Relaxed crystal structures

Li3TbAs2 (P-3m1), relaxed in r2SCAN:
{"group": "P-3m1", "cell": {"a": 4.23, "c": 6.793}, "sites": [["Li", "1a", 0, 0, 0], ["Li", "2d", "1/3", "2/3", 0.1465], ["Tb", "1b", 0, 0, 0.5], ["As", "2d", "1/3", "2/3", 0.7513]]}

Li3TbBi2 (P-3m1), relaxed in r2SCAN:
{"group": "P-3m1", "cell": {"a": 4.635, "c": 7.326}, "sites": [["Li", "1a", 0, 0, 0], ["Li", "2d", "1/3", "2/3", 0.1479], ["Tb", "1b", 0, 0, 0.5], ["Bi", "2d", "1/3", "2/3", 0.7473]]}

Tb11Au4In9 (Cmmm), relaxed in r2SCAN:
{"group": "Cmmm", "cell": {"a": 14.684, "b": 22.132, "c": 3.726}, "sites": [["Tb", "2a", 0, 0, 0], ["Tb", "4g", 0.304, 0, 0], ["Tb", "4i", 0, 0.1609, 0], ["Tb", "4i", 0, 0.3705, 0], ["Tb", "8p", 0.2404, 0.1724, 0], ["Au", "8q", 0.1515, 0.3998, 0.5], ["In", "2c", 0.5, 0, 0.5], ["In", "8q", 0.1054, 0.2611, 0.5], ["In", "8q", 0.1411, 0.0726, 0.5]]}

NdTb3Zn2 (P4/mmm), relaxed in r2SCAN:
{"group": "P4/mmm", "cell": {"a": 3.57, "c": 12.394}, "sites": [["Nd", "1a", 0, 0, 0], ["Tb", "1d", 0.5, 0.5, 0.5], ["Tb", "2h", 0.5, 0.5, 0.2164], ["Zn", "2g", 0, 0, 0.3574]]}

LiTb3Al2 (P-3m1), relaxed in r2SCAN:
{"group": "P-3m1", "cell": {"a": 5.138, "c": 12.64}, "sites": [["Li", "2d", "1/3", "2/3", 0.1711], ["Tb", "2c", 0, 0, 0.2539], ["Tb", "2d", "1/3", "2/3", 0.4182], ["Tb", "2d", "1/3", "2/3", 0.9155], ["Al", "1a", 0, 0, 0], ["Al", "1b", 0, 0, 0.5], ["Al", "2d", "1/3", "2/3", 0.6724]]}

NdTb3Zn2 (P21/m), relaxed in r2SCAN:
{"group": "P2_1/m", "cell": {"a": 6.873, "b": 5.033, "c": 9.138, "beta": 89.76}, "sites": [["Nd", "2e", 0.0108, 0.25, 0.6881], ["Tb", "2e", 0.5141, 0.25, 0.8106], ["Tb", "2e", 0.1665, 0.25, 0.0764], ["Tb", "2e", 0.6596, 0.25, 0.4172], ["Zn", "2e", 0.2388, 0.25, 0.3978], ["Zn", "2e", 0.7301, 0.25, 0.0964]]}
